Relaxed structures from a DFT study of these cases:
- H2 adsorbed on amorphous Ta2O5 with 4.7 OH per nm², carrying the product of O-H* + Ru(tmm)(CO)3 → O-Ru(CO)3(tmm·H)*
- the reaction Ru(CO)3(tmm·H)* + H2 → RuH(CO)3(tmm·H)* + H* (with that H on an atom that held the fragment, and then RuC7H8O3 leaves to the gas) on amorphous Ta2O5 with 4.7 OH per nm², carrying the product of O-H* + Ru(tmm)(CO)3 → O-Ru(CO)3(tmm·H)*
- the reaction Ru(CO)3(tmm·H)* + H2 → Ru(CO)2(tmm·H)(H2)* + CO on amorphous Ta2O5 with 4.7 OH per nm², carrying the product of O-H* + Ru(tmm)(CO)3 → O-Ru(CO)3(tmm·H)*
- the reaction Ru(CO)3(tmm·H)* + H2 → RuH(CO)3* + tmm·H2 on amorphous Ta2O5 with 4.7 OH per nm², carrying the product of O-H* + Ru(tmm)(CO)3 → O-Ru(CO)3(tmm·H)*

They can include metastable forms and reference structures, such as a clean host or a free molecule. Learned potentials proposed many of the starting structures, and made any amorphous part.

A slab (C7H20O69RuTa24), relaxed in r2SCAN+rVV10 with the first 49 atoms held:
121
Lattice="11.1278 0 0 -0.443 11.4116 0 0 0 30" pbc="T T F"
H 3.724 9.519 6
H 2.882 7.387 6.176
O 2.842 9.295 6.318
O 2.924 6.495 6.567
H 0.595 9.244 6.573
H 1.854 0.684 7.546
O 0.745 9.534 7.479
H 6.773 5.905 7.679
O 9.882 7.999 7.74
O 7.698 6.181 7.752
O 4.599 10.292 7.785
O 2.536 0.328 8.125
O 4.84 5.154 8.054
Ta 2.679 9.712 8.248
Ta 3.183 6.081 8.387
O 7.596 0.341 8.471
O 9.711 10.951 8.577
H 5.228 4.592 8.747
O 1.61 5.16 8.701
O 10.525 2.332 8.774
O 10.202 5.142 8.752
Ta 9.133 6.652 8.841
O 3.209 7.957 8.753
Ta 5.841 0.005 9.033
O 1.934 2.64 8.963
Ta 10.502 9.309 9.037
O 4.866 1.625 9.154
Ta 9.224 1.087 9.33
Ta 0.372 3.85 9.551
O 7.918 2.576 9.663
O 1.227 9.526 9.707
Ta 3.028 1.444 9.814
O 8.508 8.423 9.819
O 3.427 10.754 9.916
O -0.254 7.551 10.128
O 3.652 5.792 10.381
O 8.093 5.994 10.474
O 5.946 4.169 10.618
O 5.814 10.594 10.649
Ta 7.89 4.029 10.814
O 9.86 3.814 10.904
O 9.649 0.663 11.041
O 5.704 8.032 10.97
O 10.435 9.963 11.014
O 1.763 1.004 11.234
O 3.557 2.826 11.165
O 1.224 3.877 11.188
Ta 7.494 7.897 11.373
O 2.809 8.551 11.393
Ta 0.813 8.425 11.542
Ta 4.325 4.611 11.55
Ta 4.383 9.506 11.608
Ta -0.204 11.394 12.219
O 1.223 6.761 12.406
O 7.702 9.368 12.506
O 3.792 11.209 12.505
O -0.034 2.013 12.578
O 8.014 3.505 12.581
Ta 1.962 2.707 12.721
O 10.207 8.097 12.706
O 0.99 9.974 12.732
O 5.359 5.516 12.891
Ta 10.053 3.589 12.954
O 2.917 4.596 12.951
O 9.978 5.428 12.971
O 7.691 6.79 12.983
O 4.809 8.988 13.344
O 3.586 2.297 13.685
O 9.695 11.08 13.685
O 1.66 0.867 13.776
O 0.796 3.912 13.847
Ta 1.745 5.838 14.016
Ta 3.533 0.385 14.084
Ta 9.648 7.005 14.056
O 3.067 7.148 14.228
Ta 8.184 10.159 14.23
O 6.668 11.267 14.201
Ta 6.479 5.954 14.321
O 9.39 3.178 14.718
O 0.138 6.664 14.915
O 8.622 8.436 14.955
O 2.9 10.075 15.014
O 8.329 5.667 15.133
Ta 3.997 8.537 15.144
O 6.283 4.284 15.265
O 5.657 7.241 15.279
O 4.899 0.771 15.43
H 10.506 0.901 15.405
Ta 8.02 3.774 15.849
O 2.316 5.285 15.832
H 0.016 10.087 15.763
Ta 6.619 0.316 16.066
O 5.426 9.672 16.139
O 8.018 10.739 16.204
H 0.597 1.819 16.254
O 7.42 2.022 16.273
H 1.815 4.633 16.327
C 10.816 1.222 16.39
H 6.083 9.074 16.514
H 10.062 1.866 16.837
H 2.959 6.901 16.758
O 3.307 7.813 16.771
C -0.03 10.232 16.838
C 0.03 0.105 17.312
H 0.682 9.63 17.393
C 8.486 8.226 17.505
O 8.648 4.226 17.572
O 8.147 7.134 17.578
H 8.639 5.125 17.913
Ru 9.12 9.978 17.927
O 6.237 0.169 17.952
H 5.188 10.937 18.326
C 10.893 0.311 18.675
H 10.43 1.247 18.966
C 10.097 9.117 19.245
C 7.757 10.323 19.265
H 7.761 2.244 19.413
H -0.088 11.243 19.445
O 10.688 8.541 20.036
H 7.918 2.154 20.134
O 7.159 10.421 20.23

A slab (C7H20O69RuTa24), relaxed in r2SCAN+rVV10 with the first 49 atoms held:
121
Lattice="11.1278 0 0 -0.443 11.4116 0 0 0 30" pbc="T T F"
H 3.724 9.519 6
H 2.882 7.387 6.176
O 2.842 9.295 6.318
O 2.924 6.495 6.567
H 0.595 9.244 6.573
H 1.854 0.684 7.546
O 0.745 9.534 7.479
H 6.773 5.905 7.679
O 9.882 7.999 7.74
O 7.698 6.181 7.752
O 4.599 10.292 7.785
O 2.536 0.328 8.125
O 4.84 5.154 8.054
Ta 2.679 9.712 8.248
Ta 3.183 6.081 8.387
O 7.596 0.341 8.471
O 9.711 10.951 8.577
H 5.228 4.592 8.747
O 1.61 5.16 8.701
O 10.525 2.332 8.774
O 10.202 5.142 8.752
Ta 9.133 6.652 8.841
O 3.209 7.957 8.753
Ta 5.841 0.005 9.033
O 1.934 2.64 8.963
Ta 10.502 9.309 9.037
O 4.866 1.625 9.154
Ta 9.224 1.087 9.33
Ta 0.372 3.85 9.551
O 7.918 2.576 9.663
O 1.227 9.526 9.707
Ta 3.028 1.444 9.814
O 8.508 8.423 9.819
O 3.427 10.754 9.916
O -0.254 7.551 10.128
O 3.652 5.792 10.381
O 8.093 5.994 10.474
O 5.946 4.169 10.618
O 5.814 10.594 10.649
Ta 7.89 4.029 10.814
O 9.86 3.814 10.904
O 9.649 0.663 11.041
O 5.704 8.032 10.97
O 10.435 9.963 11.014
O 1.763 1.004 11.234
O 3.557 2.826 11.165
O 1.224 3.877 11.188
Ta 7.494 7.897 11.373
O 2.809 8.551 11.393
Ta 4.323 4.61 11.549
Ta 0.813 8.422 11.545
Ta 4.382 9.512 11.606
Ta -0.207 11.392 12.22
O 1.235 6.76 12.414
O 7.711 9.356 12.511
O 3.793 11.21 12.505
O -0.039 2.012 12.573
O 8.009 3.502 12.582
Ta 1.959 2.708 12.719
O 10.222 8.088 12.716
O 0.99 9.974 12.729
O 2.914 4.604 12.949
O 5.355 5.527 12.88
Ta 10.046 3.577 12.96
O 9.983 5.417 12.962
O 7.702 6.778 12.978
O 4.826 9.004 13.353
O 3.575 2.301 13.68
O 9.686 11.077 13.68
O 1.651 0.868 13.774
O 0.791 3.907 13.852
Ta 1.742 5.83 14.027
Ta 3.521 0.382 14.083
Ta 9.652 6.984 14.051
O 6.618 11.178 14.214
Ta 6.482 5.953 14.308
O 3.025 7.185 14.274
Ta 8.195 10.137 14.256
O 9.376 3.154 14.721
O 0.133 6.631 14.926
O 8.637 8.416 14.952
O 2.893 10.073 14.986
O 8.326 5.645 15.132
Ta 4.02 8.544 15.134
O 6.262 4.275 15.239
O 5.66 7.253 15.238
O 4.879 0.801 15.426
H 10.498 0.899 15.409
H 0 10.062 15.695
Ta 7.986 3.749 15.834
O 2.358 5.262 15.82
Ta 6.586 0.278 16.046
H 0.624 1.782 16.243
O 8.048 10.753 16.182
O 7.373 2.005 16.27
H 1.926 4.542 16.286
O 5.354 9.729 16.261
C 10.838 1.195 16.392
H 3.057 6.944 16.829
O 3.399 7.855 16.815
C -0.029 10.184 16.773
H 10.103 1.842 16.868
H 5.336 9.474 17.192
C 0.058 0.052 17.281
H 0.687 9.564 17.304
O 7.94 7.18 17.536
C 8.366 8.24 17.472
O 8.551 4.22 17.582
H 8.583 5.142 17.858
Ru 9.131 9.947 17.896
O 6.323 0.114 17.981
H 6.512 0.879 18.532
C 10.958 0.23 18.654
H 10.526 1.169 18.979
C 10.111 9.017 19.163
C 7.831 10.329 19.277
H 7.889 2.489 19.351
H -0.016 11.127 19.397
H 7.771 2.04 19.935
O 10.7 8.399 19.924
O 7.298 10.48 20.275

A slab (C7H18O69RuTa24), relaxed in r2SCAN+rVV10 with the first 49 atoms held:
119
Lattice="11.1278 0 0 -0.443 11.4116 0 0 0 30" pbc="T T F"
H 3.724 9.519 6
H 2.882 7.387 6.176
O 2.842 9.295 6.318
O 2.924 6.495 6.567
H 0.595 9.244 6.573
H 1.854 0.684 7.546
O 0.745 9.534 7.479
H 6.773 5.905 7.679
O 9.882 7.999 7.74
O 7.698 6.181 7.752
O 4.599 10.292 7.785
O 2.536 0.328 8.125
O 4.84 5.154 8.054
Ta 2.679 9.712 8.248
Ta 3.183 6.081 8.387
O 7.596 0.341 8.471
O 9.711 10.951 8.577
H 5.228 4.592 8.747
O 1.61 5.16 8.701
O 10.525 2.332 8.774
O 10.202 5.142 8.752
Ta 9.133 6.652 8.841
O 3.209 7.957 8.753
Ta 5.841 0.005 9.033
O 1.934 2.64 8.963
Ta 10.502 9.309 9.037
O 4.866 1.625 9.154
Ta 9.224 1.087 9.33
Ta 0.372 3.85 9.551
O 7.918 2.576 9.663
O 1.227 9.526 9.707
Ta 3.028 1.444 9.814
O 8.508 8.423 9.819
O 3.427 10.754 9.916
O -0.254 7.551 10.128
O 3.652 5.792 10.381
O 8.093 5.994 10.474
O 5.946 4.169 10.618
O 5.814 10.594 10.649
Ta 7.89 4.029 10.814
O 9.86 3.814 10.904
O 9.649 0.663 11.041
O 5.704 8.032 10.97
O 10.435 9.963 11.014
O 1.763 1.004 11.234
O 3.557 2.826 11.165
O 1.224 3.877 11.188
Ta 7.494 7.897 11.373
O 2.809 8.551 11.393
Ta 0.813 8.425 11.542
Ta 4.325 4.611 11.55
Ta 4.383 9.507 11.608
Ta -0.203 11.393 12.218
O 1.223 6.76 12.406
O 7.703 9.369 12.505
O 3.794 11.211 12.506
O -0.034 2.014 12.579
O 8.014 3.504 12.581
Ta 1.962 2.708 12.721
O 10.207 8.098 12.707
O 0.99 9.974 12.732
O 5.359 5.515 12.892
Ta 10.053 3.589 12.955
O 2.916 4.598 12.95
O 9.978 5.428 12.971
O 7.69 6.79 12.984
O 4.809 8.988 13.344
O 3.587 2.3 13.686
O 9.696 11.08 13.684
O 1.663 0.868 13.776
O 0.796 3.912 13.848
Ta 1.745 5.839 14.016
Ta 3.536 0.388 14.085
Ta 9.648 7.005 14.056
O 3.063 7.152 14.229
Ta 8.184 10.159 14.229
O 6.667 11.264 14.201
Ta 6.479 5.955 14.322
O 9.391 3.184 14.72
O 0.138 6.663 14.915
O 8.622 8.436 14.955
O 2.9 10.078 15.014
O 8.329 5.67 15.136
Ta 3.996 8.54 15.144
O 6.282 4.286 15.267
O 5.655 7.242 15.278
O 4.9 0.773 15.433
H 10.468 0.911 15.406
H 0.011 10.095 15.738
O 2.322 5.283 15.83
Ta 8.019 3.776 15.853
Ta 6.621 0.316 16.066
O 5.426 9.672 16.141
H 0.606 1.808 16.204
O 8.022 10.741 16.201
O 7.422 2.022 16.266
H 1.834 4.616 16.319
C 10.818 1.23 16.378
H 6.084 9.072 16.512
H 10.093 1.891 16.846
H 2.961 6.904 16.762
O 3.307 7.817 16.773
C -0.025 10.237 16.813
C 0.041 0.11 17.293
H 0.695 9.636 17.359
C 8.484 8.236 17.508
O 8.64 4.229 17.578
O 8.132 7.148 17.58
H 8.656 5.137 17.898
Ru 9.136 9.985 17.921
O 6.248 0.166 17.954
H 5.203 10.926 18.323
C 10.919 0.314 18.659
H 10.464 1.25 18.959
C 10.122 9.118 19.228
C 7.794 10.359 19.271
H -0.055 11.24 19.421
O 10.717 8.538 20.014
O 7.216 10.493 20.244

A slab (C7H20O69RuTa24), relaxed in r2SCAN+rVV10 with the first 49 atoms held:
121
Lattice="11.1278 0 0 -0.443 11.4116 0 0 0 30" pbc="T T F"
H 3.724 9.519 6
H 2.882 7.387 6.176
O 2.842 9.295 6.318
O 2.924 6.495 6.567
H 0.595 9.244 6.573
H 1.854 0.684 7.546
O 0.745 9.534 7.479
H 6.773 5.905 7.679
O 9.882 7.999 7.74
O 7.698 6.181 7.752
O 4.599 10.292 7.785
O 2.536 0.328 8.125
O 4.84 5.154 8.054
Ta 2.679 9.712 8.248
Ta 3.183 6.081 8.387
O 7.596 0.341 8.471
O 9.711 10.951 8.577
H 5.228 4.592 8.747
O 1.61 5.16 8.701
O 10.525 2.332 8.774
O 10.202 5.142 8.752
Ta 9.133 6.652 8.841
O 3.209 7.957 8.753
Ta 5.841 0.005 9.033
O 1.934 2.64 8.963
Ta 10.502 9.309 9.037
O 4.866 1.625 9.154
Ta 9.224 1.087 9.33
Ta 0.372 3.85 9.551
O 7.918 2.576 9.663
O 1.227 9.526 9.707
Ta 3.028 1.444 9.814
O 8.508 8.423 9.819
O 3.427 10.754 9.916
O -0.254 7.551 10.128
O 3.652 5.792 10.381
O 8.093 5.994 10.474
O 5.946 4.169 10.618
O 5.814 10.594 10.649
Ta 7.89 4.029 10.814
O 9.86 3.814 10.904
O 9.649 0.663 11.041
O 5.704 8.032 10.97
O 10.435 9.963 11.014
O 1.763 1.004 11.234
O 3.557 2.826 11.165
O 1.224 3.877 11.188
Ta 7.494 7.897 11.373
O 2.809 8.551 11.393
Ta 0.809 8.422 11.545
Ta 4.325 4.613 11.553
Ta 4.381 9.507 11.612
Ta -0.196 11.398 12.212
O 1.217 6.766 12.422
O 7.703 9.398 12.455
O 3.789 11.205 12.53
O -0.032 2.024 12.574
O 8.013 3.502 12.582
Ta 1.958 2.715 12.721
O 10.186 8.092 12.69
O 0.978 9.965 12.741
O 5.363 5.518 12.89
Ta 10.044 3.589 12.966
O 2.916 4.604 12.956
O 9.966 5.427 12.995
O 7.684 6.81 12.998
O 4.805 8.974 13.346
O 3.585 2.305 13.696
O 9.708 11.127 13.687
O 1.663 0.864 13.764
O 0.793 3.917 13.845
Ta 1.743 5.841 14.035
Ta 3.537 0.4 14.105
Ta 9.637 7.021 14.062
Ta 8.184 10.193 14.166
O 6.641 11.267 14.174
Ta 6.478 5.955 14.328
O 3.07 7.14 14.254
O 9.391 3.194 14.742
O 0.134 6.706 14.918
O 8.644 8.491 14.944
O 2.907 10.079 15.028
O 8.323 5.7 15.169
Ta 4.006 8.541 15.155
O 6.293 4.278 15.253
O 5.649 7.227 15.295
O 4.914 0.772 15.458
H 10.836 1.135 15.777
Ta 8.023 3.79 15.877
O 2.256 5.266 15.853
H -0.266 10.43 15.928
H 10.65 9.663 16.027
Ta 6.645 0.32 16.053
H 2.287 2.02 16.071
O 5.478 9.662 16.109
O 8.1 10.832 16.088
O 7.403 2.045 16.294
H 1.728 4.644 16.364
H 6.146 9.053 16.447
H 2.211 0.412 16.813
H 2.961 6.922 16.797
O 3.316 7.83 16.785
C 10.706 1.209 16.858
C 2.11 1.485 17.012
H 9.789 1.755 17.064
Ru 9.733 10.544 17.409
C 0.742 1.836 17.526
O 8.582 4.293 17.612
H 2.901 1.777 17.702
C 9.13 8.689 17.751
H 8.776 5.195 17.884
O 6.42 0.076 17.951
O 8.818 7.628 18.023
H 5.491 10.762 18.349
C 0.59 2.72 18.522
C 0.124 10.386 18.498
H 10.733 3.014 18.866
C 8.856 11.376 18.859
H 1.448 3.165 19.012
O 1.037 10.3 19.175
O 8.875 0.499 19.767

A slab (C7H20O69RuTa24), relaxed in r2SCAN+rVV10 with the first 49 atoms held:
121
Lattice="11.1278 0 0 -0.443 11.4116 0 0 0 30" pbc="T T F"
H 3.724 9.519 6
H 2.882 7.387 6.176
O 2.842 9.295 6.318
O 2.924 6.495 6.567
H 0.595 9.244 6.573
H 1.854 0.684 7.546
O 0.745 9.534 7.479
H 6.773 5.905 7.679
O 9.882 7.999 7.74
O 7.698 6.181 7.752
O 4.599 10.292 7.785
O 2.536 0.328 8.125
O 4.84 5.154 8.054
Ta 2.679 9.712 8.248
Ta 3.183 6.081 8.387
O 7.596 0.341 8.471
O 9.711 10.951 8.577
H 5.228 4.592 8.747
O 1.61 5.16 8.701
O 10.525 2.332 8.774
O 10.202 5.142 8.752
Ta 9.133 6.652 8.841
O 3.209 7.957 8.753
Ta 5.841 0.005 9.033
O 1.934 2.64 8.963
Ta 10.502 9.309 9.037
O 4.866 1.625 9.154
Ta 9.224 1.087 9.33
Ta 0.372 3.85 9.551
O 7.918 2.576 9.663
O 1.227 9.526 9.707
Ta 3.028 1.444 9.814
O 8.508 8.423 9.819
O 3.427 10.754 9.916
O -0.254 7.551 10.128
O 3.652 5.792 10.381
O 8.093 5.994 10.474
O 5.946 4.169 10.618
O 5.814 10.594 10.649
Ta 7.89 4.029 10.814
O 9.86 3.814 10.904
O 9.649 0.663 11.041
O 5.704 8.032 10.97
O 10.435 9.963 11.014
O 1.763 1.004 11.234
O 3.557 2.826 11.165
O 1.224 3.877 11.188
Ta 7.494 7.897 11.373
O 2.809 8.551 11.393
Ta 0.81 8.419 11.544
Ta 4.325 4.613 11.553
Ta 4.381 9.507 11.612
Ta -0.198 11.396 12.214
O 1.217 6.761 12.41
O 7.699 9.399 12.459
O 3.793 11.207 12.526
O -0.029 2.021 12.575
O 8.014 3.502 12.582
Ta 1.96 2.715 12.72
O 10.185 8.09 12.685
O 0.975 9.964 12.743
O 5.363 5.516 12.893
Ta 10.048 3.588 12.962
O 2.914 4.606 12.95
O 9.966 5.426 12.995
O 7.684 6.81 12.998
O 4.804 8.977 13.347
O 3.585 2.306 13.695
O 9.698 11.131 13.688
O 1.665 0.863 13.774
O 0.793 3.918 13.841
Ta 1.74 5.841 14.033
Ta 3.54 0.399 14.102
Ta 9.639 7.021 14.059
Ta 8.175 10.194 14.169
O 6.636 11.275 14.18
Ta 6.477 5.956 14.33
O 3.051 7.158 14.252
O 9.393 3.185 14.737
O 0.137 6.706 14.916
O 8.645 8.491 14.939
O 2.903 10.084 15.029
O 8.327 5.698 15.167
Ta 4 8.546 15.156
O 6.296 4.286 15.263
O 5.645 7.232 15.29
O 4.9 0.778 15.468
O 2.29 5.245 15.825
Ta 8.032 3.789 15.874
H -0.314 10.614 15.91
H 10.583 1.282 15.962
H 1.758 1.917 15.965
H 10.713 9.826 15.982
Ta 6.632 0.325 16.058
O 5.465 9.671 16.116
O 8.078 10.812 16.103
O 7.394 2.05 16.286
H 1.88 4.491 16.266
H 6.134 9.066 16.46
H 2.979 6.916 16.805
O 3.323 7.826 16.789
C 10.526 1.238 17.05
C 1.694 2.134 17.026
H 9.596 1.702 17.376
Ru 9.7 10.508 17.426
H 2.562 2.575 17.504
O 8.622 4.284 17.602
C 9.245 8.589 17.628
C 0.568 1.863 17.703
H 8.822 5.19 17.857
O 9.017 7.503 17.881
O 6.411 0.094 17.957
H 5.466 10.796 18.363
C 0.124 10.356 18.472
C 8.765 11.074 18.958
O 1.071 10.263 19.1
C 0.422 2.218 19.152
H 10.692 2.884 19.287
H 1.314 2.708 19.54
H 0.227 1.335 19.769
O 8.287 11.41 19.934

A slab (C7H18O69RuTa24), relaxed in r2SCAN+rVV10 with the first 49 atoms held:
119
Lattice="11.1278 0 0 -0.443 11.4116 0 0 0 30" pbc="T T F"
H 3.724 9.519 6
H 2.882 7.387 6.176
O 2.842 9.295 6.318
O 2.924 6.495 6.567
H 0.595 9.244 6.573
H 1.854 0.684 7.546
O 0.745 9.534 7.479
H 6.773 5.905 7.679
O 9.882 7.999 7.74
O 7.698 6.181 7.752
O 4.599 10.292 7.785
O 2.536 0.328 8.125
O 4.84 5.154 8.054
Ta 2.679 9.712 8.248
Ta 3.183 6.081 8.387
O 7.596 0.341 8.471
O 9.711 10.951 8.577
H 5.228 4.592 8.747
O 1.61 5.16 8.701
O 10.525 2.332 8.774
O 10.202 5.142 8.752
Ta 9.133 6.652 8.841
O 3.209 7.957 8.753
Ta 5.841 0.005 9.033
O 1.934 2.64 8.963
Ta 10.502 9.309 9.037
O 4.866 1.625 9.154
Ta 9.224 1.087 9.33
Ta 0.372 3.85 9.551
O 7.918 2.576 9.663
O 1.227 9.526 9.707
Ta 3.028 1.444 9.814
O 8.508 8.423 9.819
O 3.427 10.754 9.916
O -0.254 7.551 10.128
O 3.652 5.792 10.381
O 8.093 5.994 10.474
O 5.946 4.169 10.618
O 5.814 10.594 10.649
Ta 7.89 4.029 10.814
O 9.86 3.814 10.904
O 9.649 0.663 11.041
O 5.704 8.032 10.97
O 10.435 9.963 11.014
O 1.763 1.004 11.234
O 3.557 2.826 11.165
O 1.224 3.877 11.188
Ta 7.494 7.897 11.373
O 2.809 8.551 11.393
Ta 0.813 8.425 11.545
Ta 4.325 4.611 11.551
Ta 4.377 9.517 11.619
Ta -0.208 11.403 12.211
O 1.227 6.759 12.406
O 7.703 9.382 12.483
O 3.745 11.189 12.548
O -0.041 2.03 12.555
O 8.015 3.512 12.588
Ta 1.955 2.708 12.716
O 10.21 8.094 12.712
O 0.982 9.975 12.735
O 2.919 4.592 12.947
O 5.373 5.505 12.895
Ta 10.048 3.595 12.962
O 9.97 5.43 12.99
O 7.702 6.806 13.003
O 4.833 8.979 13.34
O 3.562 2.28 13.694
O 9.671 11.114 13.661
O 1.614 0.866 13.757
O 0.795 3.915 13.849
Ta 1.749 5.834 14.018
Ta 3.461 0.373 14.119
Ta 9.656 7.021 14.078
O 3.073 7.149 14.221
Ta 8.187 10.164 14.191
O 6.657 11.274 14.181
Ta 6.499 5.937 14.323
O 9.412 3.159 14.743
O 0.153 6.658 14.916
O 8.671 8.478 14.976
O 2.919 10.039 15.008
Ta 4.023 8.51 15.141
O 8.346 5.672 15.17
O 6.311 4.261 15.258
O 5.682 7.227 15.278
O 4.871 0.783 15.44
H 10.441 0.912 15.831
O 2.364 5.268 15.81
H -0.019 10.945 15.763
Ta 8.043 3.762 15.87
Ta 6.579 0.328 16.025
O 5.455 9.68 16.127
O 8.021 10.771 16.145
O 7.437 2.012 16.286
H 1.968 4.523 16.269
C 0.014 0.305 16.413
H 0.414 3.076 16.408
H 6.137 9.094 16.477
H 2.996 6.891 16.785
O 3.36 7.796 16.778
C 1.079 1.137 17.01
H 2.142 11.06 17.028
C 2.322 0.68 17.232
C 0.693 2.552 17.33
O 8.632 4.228 17.609
O -0.173 8.381 17.584
H 3.087 1.314 17.664
C 10.304 9.318 17.654
H 1.499 3.086 17.836
Ru 9.259 10.803 17.758
O 6.325 0.163 17.948
H 8.92 5.106 17.871
H 10.935 2.589 17.974
H 5.324 10.891 18.328
C 7.853 9.966 18.913
C 10.288 11.299 19.245
O 7.228 9.345 19.632
O 0.213 0.219 20.152

A slab (C3H12O69RuTa24), relaxed in r2SCAN+rVV10 with the first 49 atoms held:
109
Lattice="11.1278 0 0 -0.443 11.4116 0 0 0 30" pbc="T T F"
H 3.724 9.519 6
H 2.882 7.387 6.176
O 2.842 9.295 6.318
O 2.924 6.495 6.567
H 0.595 9.244 6.573
H 1.854 0.684 7.546
O 0.745 9.534 7.479
H 6.773 5.905 7.679
O 9.882 7.999 7.74
O 7.698 6.181 7.752
O 4.599 10.292 7.785
O 2.536 0.328 8.125
O 4.84 5.154 8.054
Ta 2.679 9.712 8.248
Ta 3.183 6.081 8.387
O 7.596 0.341 8.471
O 9.711 10.951 8.577
H 5.228 4.592 8.747
O 1.61 5.16 8.701
O 10.525 2.332 8.774
O 10.202 5.142 8.752
Ta 9.133 6.652 8.841
O 3.209 7.957 8.753
Ta 5.841 0.005 9.033
O 1.934 2.64 8.963
Ta 10.502 9.309 9.037
O 4.866 1.625 9.154
Ta 9.224 1.087 9.33
Ta 0.372 3.85 9.551
O 7.918 2.576 9.663
O 1.227 9.526 9.707
Ta 3.028 1.444 9.814
O 8.508 8.423 9.819
O 3.427 10.754 9.916
O -0.254 7.551 10.128
O 3.652 5.792 10.381
O 8.093 5.994 10.474
O 5.946 4.169 10.618
O 5.814 10.594 10.649
Ta 7.89 4.029 10.814
O 9.86 3.814 10.904
O 9.649 0.663 11.041
O 5.704 8.032 10.97
O 10.435 9.963 11.014
O 1.763 1.004 11.234
O 3.557 2.826 11.165
O 1.224 3.877 11.188
Ta 7.494 7.897 11.373
O 2.809 8.551 11.393
Ta 0.814 8.414 11.545
Ta 4.327 4.614 11.552
Ta 4.381 9.512 11.612
Ta -0.171 11.401 12.219
O 1.221 6.747 12.388
O 7.766 9.424 12.403
O 3.821 11.233 12.515
O -0.039 2.02 12.588
O 8.019 3.499 12.579
Ta 1.959 2.727 12.721
O 10.23 8.125 12.746
O 1.003 9.98 12.724
O 2.913 4.628 12.937
O 5.369 5.514 12.892
Ta 10.06 3.614 12.955
O 9.941 5.457 12.954
O 7.681 6.829 13
O 4.806 8.987 13.344
O 1.7 0.878 13.725
O 3.586 2.354 13.709
O 0.794 3.935 13.834
O 9.821 11.131 13.853
Ta 1.76 5.864 14.031
Ta 3.6 0.447 14.096
Ta 9.64 7.011 14.071
Ta 8.207 10.161 14.142
O 6.645 11.194 14.127
Ta 6.471 5.965 14.335
O 2.984 7.259 14.267
O 9.406 3.271 14.731
O 0.134 6.629 14.914
O 8.59 8.467 14.927
O 2.932 10.149 15.046
O 8.321 5.72 15.174
Ta 4.009 8.594 15.165
O 6.292 4.304 15.288
O 5.61 7.23 15.275
O 4.998 0.818 15.394
O 2.422 5.235 15.772
Ta 8.033 3.811 15.888
Ta 6.705 0.315 16.029
H 10.092 1.561 15.974
O 8.139 10.86 16.035
O 5.52 9.676 16.108
Ru 10.602 0.061 16.196
O 7.463 2.045 16.224
H 2.242 4.374 16.157
C 1.159 0.821 16.304
O 2.175 1.335 16.472
H 6.156 9.064 16.499
C -0.276 9.581 16.587
O 3.37 7.881 16.812
H 3.038 6.97 16.857
O 0.195 8.661 17.05
O 8.611 4.262 17.625
O 6.419 0.145 17.91
C 10.361 0.48 17.965
H 8.874 5.124 17.955
H 5.531 10.851 18.382
O 10.172 0.763 19.055
